Relaxed structures: Pnma Ru2Si(010) on P42/nmc HfO2(100)

1 cell of Ru2Si(010) on 2 of HfO2(100), with [100] along [001]; the film is strained by −2.1% and −3.5% in the plane and +3.2% along its normal. The learned potential PET-MAD placed the film on the substrate, for up to three pairs of terminations. DFT then relaxed up to 6 Å on each side of the interface, with the rest of the substrate held and the rest of the film rigid, and the same atoms of each slab alone.

The interface (22 Hf, 44 O, 24 Ru and 12 Si atoms), relaxed in r2SCAN+rVV10:
102
Lattice="0 5.1523 0 -7.1284 0 0 0 0 44.8" pbc="T T F"
O -5.346 0.911 7.098
O -1.782 0.911 7.098
O -5.348 3.343 7.163
O -1.783 3.343 7.163
Hf -3.565 2.046 7.438
Hf -0.001 2.046 7.438
Hf -5.346 4.676 8.702
Hf -1.782 4.676 8.702
O -7.127 0.693 8.95
O -3.563 0.693 8.95
O -3.565 3.313 8.997
O -0.001 3.313 8.997
O -5.348 4.135 10.763
O -1.784 4.135 10.763
O -5.346 1.568 10.919
O -1.782 1.568 10.919
Hf -7.126 2.522 10.929
Hf -3.562 2.522 10.929
Hf -5.346 0 12.602
Hf -1.782 0 12.602
O -3.564 1.038 12.602
O 0 1.038 12.602
O -3.564 3.615 12.602
O 0 3.615 12.602
O -5.346 1.538 14.384
O -1.782 1.538 14.384
Hf -3.564 2.576 14.384
Hf 0 2.576 14.384
O -5.346 4.114 14.384
O -1.782 4.114 14.384
Hf -5.346 0 16.166
Hf -1.782 0 16.166
O -3.564 1.038 16.166
O 0 1.038 16.166
O -3.564 3.615 16.166
O 0 3.615 16.166
O -5.346 1.538 17.949
O -1.782 1.538 17.949
Hf -3.564 2.576 17.949
Hf 0 2.576 17.949
O -5.346 4.114 17.949
O -1.782 4.114 17.949
Hf -5.346 0 19.731
Hf -1.782 0 19.731
O -3.564 1.038 19.731
O 0 1.038 19.731
O -3.564 3.615 19.731
O 0 3.615 19.731
O -1.793 1.545 21.514
O -5.346 1.557 21.477
Hf -3.579 2.548 21.457
Hf -7.125 2.571 21.503
O -5.38 4.129 21.533
O -1.735 4.129 21.521
O -3.535 3.586 23.239
O -3.57 0.978 23.299
O -0.01 0.996 23.262
O -0.006 3.605 23.366
Hf -5.358 5.011 23.448
Hf -1.774 5.095 23.357
Hf -3.634 2.417 24.89
O -5.39 1.327 24.98
Hf -7.094 2.429 25.028
O -1.771 1.415 25.076
O -5.208 3.845 25.167
O -1.89 3.967 25.156
Si -1.962 4.13 26.892
Ru -2.28 1.405 27.284
Ru -4.447 3.976 27.349
Ru -6.754 0.425 27.572
Si -4.614 1.467 27.617
Ru -7.075 3.06 27.654
Si -1.041 1.889 29.435
Ru -3.614 0.323 29.549
Ru -3.138 2.935 29.527
Si -5.764 4.488 29.496
Ru -1.13 4.648 29.468
Ru -5.69 2.061 29.627
Ru -6.678 0.399 31.544
Ru -2.087 1.212 31.559
Si -4.475 1.368 31.617
Ru -0.111 2.985 31.559
Ru -4.657 3.781 31.566
Si -2.269 3.957 31.584
Ru -3.683 0.297 33.642
Si -0.948 1.904 33.618
Ru -5.675 2.104 33.62
Ru -3.105 2.872 33.635
Si -5.84 4.483 33.624
Ru -1.11 4.678 33.621
Ru -6.698 0.398 35.644
Ru -0.089 2.973 35.644
Ru -2.147 1.211 35.701
Si -4.581 1.401 35.715
Ru -4.636 3.786 35.701
Si -2.205 3.976 35.716
Ru -3.598 0.335 37.679
Si -1.07 1.889 37.746
Ru -5.811 1.999 37.743
Ru -3.188 2.909 37.682
Si -5.716 4.459 37.746
Ru -0.979 4.58 37.745

The strained slab of Pnma Ru2Si(010) alone (24 Ru and 12 Si atoms), relaxed in r2SCAN+rVV10:
36
Lattice="0 5.1523 0 -7.1284 0 0 0 0 24" pbc="T T F"
Si -4.623 1.47 6.818
Si -2.071 4.046 6.819
Ru -6.73 0.435 6.937
Ru -2.214 1.377 6.867
Ru -7.093 3.011 6.937
Ru -4.482 3.954 6.867
Ru -3.609 0.421 8.944
Si -0.962 1.961 8.898
Ru -5.651 2.14 8.912
Ru -3.087 2.997 8.945
Si -5.733 4.536 8.898
Ru -1.043 4.717 8.912
Ru -6.64 0.476 10.964
Ru -2.077 1.273 10.971
Si -4.472 1.448 10.992
Ru -0.054 3.052 10.963
Ru -4.619 3.852 10.972
Si -2.222 4.023 10.991
Ru -3.637 0.37 13.045
Si -0.902 1.977 13.021
Ru -5.629 2.177 13.024
Ru -3.059 2.945 13.039
Si -5.794 4.556 13.027
Ru -1.064 4.751 13.024
Ru -6.652 0.471 15.048
Ru -0.043 3.046 15.048
Ru -2.101 1.284 15.104
Si -4.535 1.474 15.119
Ru -4.589 3.859 15.104
Si -2.159 4.049 15.119
Ru -3.552 0.408 17.083
Si -1.024 1.962 17.15
Ru -5.764 2.072 17.147
Ru -3.142 2.982 17.085
Si -5.67 4.532 17.149
Ru -0.933 4.653 17.148
